Relaxed surfaces of HgMg23N16 (P1)

Miller indices refer to the conventional cell with roughly a = 8.6 Å, b = 8.6 Å, c = 8.6 Å, alpha = 70.4°, beta = 70.8°, gamma = 109.7°. A slab's termination, or an adsorbate's site, needn't be the most stable one. Unless it was free, the lattice is the bulk crystal's, which may come from another functional.

A (100) slab (2 Hg, 46 Mg and 32 N atoms), relaxed in r2SCAN with the first 35 atoms held:
80
Lattice="8.6145 0 0 2.8903 8.1689 0 0 0 27.2567" pbc="T T F"
Mg 3.51 0.734 10.9
Mg 2.371 3.275 10.898
N 5.587 1.281 10.983
N 2.738 5.349 10.962
Mg 6.766 3.104 11.124
Mg 4.79 5.016 11.082
Mg 9.175 5.282 11.089
N 5.603 7.021 11.219
Mg 6.488 0.096 12.448
N 2.712 1.907 12.544
Mg 9.145 2.075 12.495
N 8.608 0 12.736
N 5.775 4.102 12.745
Mg 6.779 6.018 12.746
Mg 4.765 2.23 12.764
N 8.851 6.189 12.885
Mg 2.371 6.082 12.97
Mg 4.986 8.047 13.04
N 5.99 1.307 14.217
Mg 2.348 2.856 14.365
Mg 6.775 3.227 14.427
Mg 4.729 5.04 14.359
N 8.81 2.812 14.506
N 5.789 6.845 14.52
Mg 8.038 0.787 14.646
Mg 9.156 4.879 14.579
N 2.691 4.969 14.726
Hg 8.085 7.56 14.842
Mg 4.995 1.869 16.022
Mg 5.14 8.154 15.982
N 5.561 3.946 16.06
Mg 10.742 6.413 16.235
N 2.869 2.032 16.263
Mg 6.466 5.798 16.321
N 8.616 5.969 16.36
Hg 1.743 3.935 7.027
N 3.216 5.351 7.263
Mg 7.398 1.312 7.365
N 8.711 2.772 7.449
Mg 8.003 7.014 7.407
Mg 3.911 7.237 7.468
Mg 5.149 4.956 7.648
N 5.936 6.942 7.591
Mg 3.433 0.799 7.771
N 5.495 0.85 7.751
Mg 8.004 4.086 8.886
N 11.319 8.096 8.929
Mg 2.154 5.923 8.975
Mg 0.862 1.79 9.168
Mg 4.953 2.38 9.2
N 8.648 6.112 9.185
N 2.913 1.951 9.337
N 5.943 4.217 9.417
Mg 6.358 0.014 9.514
Mg 6.541 6.323 9.534
N 8.813 3.196 10.748
Mg 3.507 7.431 10.806
N 0.155 0.125 16.475
Mg 9.375 2.227 16.543
Mg 3.466 4.071 16.586
Mg 6.363 3.285 17.846
N 5.926 7.252 17.822
Mg 8.089 7.345 17.934
N 5.58 1.247 18.027
Mg 9.295 4.805 17.997
Mg 3.394 1.196 18.127
N 2.705 5.367 18.1
Mg 7.639 0.929 18.178
Mg 3.863 7.155 18.21
N 8.471 2.911 18.362
Mg 3.612 4.15 19.489
Mg 6.288 6.082 19.482
N 8.384 5.948 19.554
N 5.728 4.083 19.711
N 2.899 8.168 19.717
Mg 1.149 1.672 19.818
N 3.079 2.229 19.835
Mg 5.096 2.075 19.946
Mg 10.272 6.638 19.864
Mg 7.76 4.038 19.995

A (100) slab (2 Hg, 46 Mg and 32 N atoms), relaxed in r2SCAN with the first 35 atoms held:
80
Lattice="8.6145 0 0 2.8903 8.1689 0 0 0 27.2928" pbc="T T F"
N 8.608 0 10.97
Mg 4.765 2.23 10.998
N 5.775 4.102 10.979
Mg 6.779 6.018 10.98
N 8.851 6.189 11.119
Mg 2.371 6.082 11.205
Mg 4.986 8.047 11.274
N 5.99 1.307 12.451
Mg 2.348 2.856 12.599
Mg 4.729 5.04 12.593
N 8.81 2.812 12.74
Mg 6.775 3.227 12.661
Mg 9.156 4.879 12.813
N 5.789 6.845 12.754
Mg 8.038 0.787 12.88
N 2.691 4.969 12.96
Hg 8.085 7.56 13.076
Mg 5.14 8.154 14.217
Mg 4.995 1.869 14.256
N 5.561 3.946 14.295
N 2.869 2.032 14.497
Mg 10.742 6.413 14.47
Mg 6.466 5.798 14.555
N 8.616 5.969 14.595
N 0.154 0.119 14.725
Mg 9.365 2.238 14.758
Mg 3.466 4.079 14.799
N 5.93 7.251 16.046
Mg 6.345 3.297 16.12
Mg 9.24 4.8 16.19
Mg 8.101 7.34 16.189
N 5.578 1.245 16.252
N 2.702 5.347 16.274
Mg 7.629 0.913 16.373
Mg 3.4 1.179 16.38
Mg 7.986 4.2 7.255
Mg 10.74 6.084 7.276
Mg 0.925 1.512 7.431
Mg 4.741 2.685 7.428
N 11.268 8.039 7.399
N 2.88 2.021 7.545
N 8.641 6.142 7.513
N 5.994 4.266 7.731
Mg 6.392 0.011 7.756
Mg 6.581 6.288 7.787
N 8.814 3.156 8.891
Mg 3.497 0.773 9.06
Mg 2.342 3.276 9.067
Mg 3.51 7.395 9.105
N 5.568 1.297 9.151
N 2.74 5.335 9.199
Mg 6.757 3.055 9.312
Mg 4.792 5.02 9.334
Mg 9.188 5.265 9.359
N 5.611 7.028 9.451
Mg 6.494 0.096 10.65
Mg 9.158 2.059 10.695
N 2.704 1.908 10.788
Mg 3.878 7.156 16.405
N 8.433 2.912 16.51
Mg 6.267 6.105 17.715
Mg 3.534 4.105 17.806
N 8.439 5.935 17.846
N 5.717 4.062 18.041
N 8.588 0.007 18.094
Mg 1.028 1.908 18.072
Mg 10.47 6.32 18.082
Mg 5.21 1.985 18.212
N 3.07 2.088 18.164
Mg 7.8 3.934 18.36
Mg 3.936 7.208 19.533
N 3.144 5.328 19.575
Mg 8.008 6.985 19.581
Mg 3.472 0.784 19.709
Mg 7.458 1.127 19.741
N 5.909 6.882 19.666
N 5.519 0.754 19.791
N 8.67 2.72 19.775
Mg 5.17 4.924 19.862
Hg 1.605 4.021 20.118

A (001) slab (2 Hg, 46 Mg and 32 N atoms), relaxed in r2SCAN with the first 33 atoms held:
80
Lattice="8.6426 0 0 2.9289 8.1551 0 0 0 27.1383" pbc="T T F"
N 5.589 1.276 10.888
N 2.75 5.348 10.897
Mg 6.358 3.281 11.045
Mg 9.287 4.855 11.041
N 5.958 7.366 11.001
Mg 8.149 7.388 10.962
N 0.19 0.12 12.44
Mg 9.405 2.211 12.423
Mg 3.451 4.045 12.373
Hg 6.637 5.592 12.512
N 2.878 2.018 12.667
N 8.806 6.219 12.651
Mg 10.869 6.428 12.707
Mg 4.996 1.779 12.901
N 5.477 3.808 12.919
Mg 5.229 8.106 12.933
N 2.717 4.968 14.205
Mg 8.028 0.762 14.263
Mg 9.192 4.882 14.324
Mg 8.047 7.392 14.295
N 8.811 2.816 14.405
Mg 6.748 3.146 14.532
N 5.942 6.944 14.509
N 5.926 1.139 14.646
Mg 2.354 2.855 14.572
Mg 4.772 5.098 14.557
Mg 2.366 6.093 15.931
Mg 5.012 8.071 15.93
N 8.83 6.259 15.954
Mg 4.744 2.184 16.134
N 8.61 0.01 16.185
N 5.75 4.091 16.175
Mg 6.763 5.999 16.243
Mg 1.995 3.614 7.306
Mg 5.204 4.915 7.316
Mg 3.511 0.739 7.444
N 5.571 0.763 7.362
Mg 7.533 1.206 7.42
N 8.835 2.767 7.46
N 5.973 6.864 7.486
N 3.16 5.252 7.649
Mg 8.101 6.969 7.584
Mg 3.97 7.152 7.657
Mg 7.908 3.952 8.81
Mg 5.258 2.026 8.903
N 3.054 2.208 8.868
Mg 0.994 1.872 9.139
N 5.792 4.065 9.135
Mg 10.535 6.275 9.066
N 11.54 8.153 9.088
N 8.504 5.954 9.348
Mg 3.659 4.191 9.42
Mg 6.342 6.103 9.438
Mg 3.401 1.266 10.729
N 8.475 2.929 10.711
Mg 3.91 7.172 10.736
Mg 7.642 0.924 10.786
N 2.692 1.908 16.409
Mg 9.151 2.086 16.424
Mg 6.497 0.12 16.487
Mg 9.185 5.303 17.711
Mg 6.758 3.075 17.773
Mg 4.763 4.995 17.839
N 5.603 7.019 17.779
N 2.715 5.331 17.947
N 5.571 1.281 18.034
N 8.777 3.297 18.027
Mg 3.501 0.767 18.111
Mg 2.23 3.247 18.109
Mg 3.481 7.391 18.077
N 6.033 4.228 19.412
Mg 6.615 6.206 19.397
Mg 9.289 8.105 19.429
N 8.668 6.09 19.622
N 2.962 2.079 19.683
Mg 4.839 2.66 19.732
Mg 8.072 4.077 19.795
Mg 10.738 5.937 19.882
N 11.247 7.882 19.908
Hg 1.228 1.058 20.129

A (010) slab (2 Hg, 46 Mg and 32 N atoms), relaxed in r2SCAN with the first 32 atoms held:
80
Lattice="8.6145 0 0 -2.8393 8.1628 0 0 0 27.1209" pbc="T T F"
N 5.775 2.063 10.999
Mg 4.79 3.96 10.953
N 0.03 6.143 10.978
Mg 6.775 0.168 11.088
Mg 0.561 4.087 11.187
N 2.738 4.231 11.18
Mg -2.089 6.022 11.288
N 2.722 7.281 12.531
Mg 0.542 0.868 12.593
Mg 4.729 1.139 12.622
N 2.691 0.786 12.744
Mg 6.779 3.024 12.656
Mg 2.371 2.863 12.825
N 5.603 4.848 12.755
N 0.237 2.99 12.874
Mg 3.506 5.376 12.888
Mg 0.627 6.912 12.899
Mg 6.401 6.071 14.222
N 5.789 1.907 14.263
Mg 3.626 7.987 14.263
Mg 0.764 4.412 14.448
N 5.776 8.038 14.43
N 2.884 4.114 14.51
Mg 4.986 3.79 14.558
N -0.137 6.274 14.737
Mg 2.127 0.207 14.751
Hg -0.529 1.988 15.043
Mg 5.14 1.301 16.13
N 5.602 5.239 16.062
Mg 2.314 2.859 16.151
Mg 3.421 5.365 16.183
N 3.091 7.428 16.269
Mg 0.912 4.081 7.25
N 0.022 5.932 7.215
Mg 3.564 2.074 7.271
Mg 6.744 0.657 7.398
Mg -0.989 7.677 7.378
N 2.905 3.951 7.486
N 8.583 0.029 7.57
N 5.542 2.223 7.77
Mg 4.898 4.232 7.774
Hg 1.867 6.635 7.864
N 2.714 1.071 8.926
Mg 0.562 1.272 9.08
Mg -0.632 5.338 9.093
Mg 5.161 6.917 9.059
N 0.204 3.347 9.201
Mg 6.765 2.976 9.323
N 3.154 7.522 9.279
Mg 4.78 1.1 9.396
Mg 2.368 3.259 9.371
N 5.917 4.991 9.439
Mg 2.333 0.014 10.706
Mg 2.17 6.244 10.692
N -2.65 8.047 10.801
N 0.273 3.497 16.395
Mg -0.953 5.21 16.45
Mg 1.043 7.086 16.398
Mg 5.258 7.355 16.418
N 3.047 0.923 16.487
Mg 5.238 4.107 17.729
Mg -0.714 2.191 17.784
N 3.093 3.968 17.845
N 5.756 2.073 18.049
N 0.066 6.174 18.117
Mg -0.939 8.059 18.052
Mg 1.077 4.3 18.173
Mg 6.271 0.027 18.251
N 8.463 0.186 18.285
Mg 3.649 1.966 18.4
Mg -1.009 5.163 19.539
N -0.219 3.256 19.56
Mg 3.508 4.998 19.595
N 2.713 0.782 19.739
N 5.612 4.885 19.682
Mg 5.165 6.918 19.733
N 3.111 6.944 19.812
Mg 1.155 7.377 19.765
Mg 0.933 1.633 19.93
Mg 6.349 2.929 19.869

A (1-10) slab (2 Hg, 46 Mg and 32 N atoms), relaxed in r2SCAN with the first 33 atoms held:
80
Lattice="8.6145 0 0 -2.8848 8.1439 0 0 0 27.245" pbc="T T F"
Mg 6.475 0.313 10.921
N 2.833 4.058 10.97
Mg -0.78 7.838 10.991
N 5.709 8.128 10.97
N 5.552 2.17 11.207
Mg 4.935 4.261 11.227
Mg 2.263 6.106 11.242
N 2.687 1.112 12.527
Hg -0.58 5.579 12.549
Mg 0.51 1.19 12.649
Mg 5.089 6.863 12.603
N 2.993 7.37 12.741
Mg 6.728 2.993 12.839
N 0.186 3.199 12.76
Mg 4.739 1.051 12.876
Mg 2.321 3.219 12.894
N 5.738 4.943 13.007
Mg 2.076 6.213 14.238
Mg 2.32 0.022 14.293
N -2.736 7.998 14.299
N 5.724 2.035 14.498
Mg 4.678 3.902 14.491
Mg 6.715 0.132 14.554
Mg 0.491 4.012 14.74
N 2.64 4.184 14.736
N -0.05 6.1 14.685
Mg 6.415 5.98 14.813
Mg 0.48 0.807 16.13
Mg 4.714 1.118 16.129
Mg 6.724 3.056 16.096
N 2.651 7.244 16.062
N 2.661 0.765 16.3
N 5.51 4.83 16.288
Mg 7.742 2.063 7.272
Mg 5.077 4.017 7.284
N 3.061 3.876 7.381
Mg 1.138 4.432 7.392
Mg -1.257 7.634 7.377
N 5.703 2.012 7.537
N -0.004 6.103 7.482
N 8.36 0.152 7.711
Mg 6.283 0.018 7.755
Mg 3.58 1.959 7.754
N -0.176 3.175 8.897
Mg -0.995 5.15 9.001
Mg 0.974 7.137 8.978
N 2.669 0.751 9.144
Mg 3.362 4.891 9.098
N 5.555 4.84 9.211
Mg 0.624 1.268 9.302
Mg 5.187 6.89 9.326
Mg 6.323 2.822 9.411
N 3.027 7.006 9.415
N 0.212 5.981 10.575
Mg 3.451 2.03 10.666
Mg 0.719 3.861 10.716
Mg 2.278 2.806 16.408
Mg 3.418 5.333 16.428
N 0.138 2.906 16.469
Mg 0.575 6.885 16.509
N 5.954 1.935 17.722
Mg 6.304 6.091 17.76
Mg 3.544 7.949 17.791
Mg 4.961 3.767 18.061
N 2.832 3.994 18.07
Mg 0.725 4.364 18.052
N 5.665 8.139 18.055
Mg 2.006 0.156 18.299
N -0.243 6.221 18.33
Mg -0.652 2.019 18.387
Hg 4.706 1.457 19.408
N 5.471 5.242 19.506
Mg 3.415 5.275 19.536
N 0.114 3.317 19.722
N 2.99 7.207 19.669
Mg 0.977 7.091 19.821
Mg 1.939 2.586 19.875
Mg -1.255 4.718 19.915
Mg 5.042 7.252 19.868
N 2.843 0.784 20.074

A (011) slab (2 Hg, 46 Mg and 32 N atoms), relaxed in r2SCAN with the first 32 atoms held:
80
Lattice="8.6397 0 0 2.8845 8.147 0 0 0 27.2799" pbc="T T F"
N 5.581 7.369 10.933
Mg 1.886 2.927 10.999
Mg 3.889 1.03 11.067
Mg 6.33 3.258 11.102
N 2.692 4.957 11.135
Mg 6.305 0.081 12.44
Mg 6.497 6.188 12.403
N 11.352 8.018 12.466
Mg 3.83 3.913 12.635
N 8.645 6.233 12.593
Mg 1.882 0.116 12.72
N 2.871 2.007 12.682
N 5.832 4.19 12.898
Mg 2.125 5.993 12.965
Hg 8.331 4.042 13.065
N 5.941 7.215 14.215
Mg 8.113 0.74 14.334
Mg 3.881 1.087 14.347
Mg 1.888 2.969 14.328
N 5.938 0.732 14.455
Mg 6.275 2.793 14.519
N 3.03 4.811 14.456
Mg 5.139 5.307 14.585
Mg 8.042 6.855 14.588
N 8.456 2.768 14.813
Mg 2.287 6.061 15.946
Mg 4.995 7.907 15.924
N 2.708 1.863 15.984
N 5.758 4.013 16.201
Mg 7.878 4.321 16.194
N 2.886 8.092 16.235
Mg 3.632 3.717 16.261
Mg 7.462 7.489 7.321
Mg 7.878 1.445 7.435
N 8.94 3.148 7.365
Mg 5.165 4.906 7.354
Mg 9.656 5.08 7.445
N 5.973 0.757 7.487
N 3.076 4.836 7.531
Mg 2.266 2.866 7.625
Mg 3.478 6.818 7.691
N 5.536 6.943 7.681
Mg 5.18 2.037 8.837
Mg 7.843 3.883 8.89
N 8.441 6.007 8.877
N 0.012 0.004 9.121
Mg 2.116 0.328 9.102
N 5.767 4.069 9.172
Mg 9.426 7.84 9.162
N 3.097 2.14 9.378
Mg 3.674 4.233 9.482
Mg 6.375 6.122 9.455
N 5.957 1.163 10.726
Mg 9.242 5.333 10.724
Mg 8.113 1.242 10.782
N 8.494 3.284 10.808
Mg 3.493 6.864 10.786
N 8.829 6.182 16.399
Mg 6.521 0.134 16.489
Mg 9.263 1.968 16.575
Mg 3.441 1.166 17.812
N 3.07 5.189 17.766
Mg 5.247 5.257 17.82
N 5.624 7.285 17.839
Mg 6.408 2.737 17.875
N 8.458 3.269 18.054
Mg 9.641 5.05 18.144
Mg 7.654 6.982 18.092
Mg 3.464 7.282 18.1
N 5.597 0.829 18.3
Mg 0.796 2.103 19.449
N 5.534 3.879 19.447
Mg 3.474 4.11 19.453
N 2.867 2.152 19.61
N 8.646 6.052 19.629
Mg 9.701 7.741 19.745
N 8.719 0.229 19.766
Mg 7.414 4.525 19.778
Mg 4.883 1.989 19.901
Hg 5.131 8.013 20.227

A (101) slab (2 Hg, 46 Mg and 32 N atoms), relaxed in r2SCAN with the first 33 atoms held:
80
Lattice="8.6397 0 0 -2.8788 8.1729 0 0 0 27.1516" pbc="T T F"
Mg -0.993 8.056 10.91
N 5.762 2.031 10.98
Mg 1.002 4.237 11.013
N -0.008 6.139 10.966
N 8.499 0.248 11.087
Mg 3.451 8.134 11.248
Mg 3.638 1.93 11.267
N -0.171 3.216 12.509
Mg 3.397 4.95 12.571
Mg -0.991 5.204 12.628
Mg 0.951 7.141 12.587
N 2.692 0.79 12.732
N 5.578 4.684 12.699
Mg 0.611 1.32 12.843
Mg 6.391 2.774 12.891
Hg 5.452 6.836 12.916
N 2.953 7.055 12.959
Mg 3.48 2.061 14.192
Mg 0.753 3.913 14.25
N 0.151 6.023 14.282
Mg 6.497 0.317 14.434
N 2.879 4.114 14.474
Mg -0.754 7.907 14.549
N 0.006 0.176 14.569
N 5.581 2.183 14.711
Mg 5 4.276 14.737
Mg 2.26 6.162 14.775
N 2.712 1.187 16.046
Mg -0.592 5.368 16.113
Mg 5.163 6.941 16.113
Mg 0.55 1.316 16.214
N 3.063 7.445 16.235
N 0.192 3.353 16.266
Mg 6.422 6.255 7.27
Mg 3.681 8.134 7.291
N 6.029 1.916 7.418
Mg 4.859 3.553 7.433
Mg 1.038 4.738 7.424
N 0.02 0.025 7.522
N 2.906 4.081 7.542
N -0.215 6.319 7.727
Mg 2.091 0.162 7.773
Mg -0.621 2.058 7.756
N 5.597 5.216 8.911
Mg 2.277 2.826 9.045
Mg 5.165 1.256 9.121
N 0.201 3.359 9.138
Mg 3.453 5.333 9.069
N 3.071 7.388 9.222
Mg -0.98 5.113 9.309
Mg 1.011 7.056 9.332
N 3.066 0.903 9.431
Mg 5.227 7.348 9.384
Mg -0.777 2.207 10.632
Mg 5.222 4.065 10.674
N 3.065 3.962 10.772
Mg 4.777 1.082 16.383
Mg 6.776 2.992 16.362
Mg 2.368 3.308 16.373
N 5.955 5.014 16.427
Mg 2.122 6.324 17.7
Mg -0.533 8.166 17.699
N -2.689 8.057 17.806
Mg 4.795 3.979 17.98
N 0 6.14 18.02
Mg 6.794 0.201 18.092
N 5.76 2.068 18.054
N 2.756 4.38 18.137
Mg 0.539 4.09 18.252
Mg -2.116 6.056 18.361
Mg 4.689 1.049 19.495
N 2.636 7.332 19.491
Mg 0.606 0.917 19.574
N 2.689 0.621 19.706
Mg 6.803 3.297 19.732
N 5.569 4.876 19.667
N 0.089 2.83 19.766
Hg 2.477 2.849 19.773
Mg 3.77 5.685 19.852
Mg 0.628 6.915 19.857
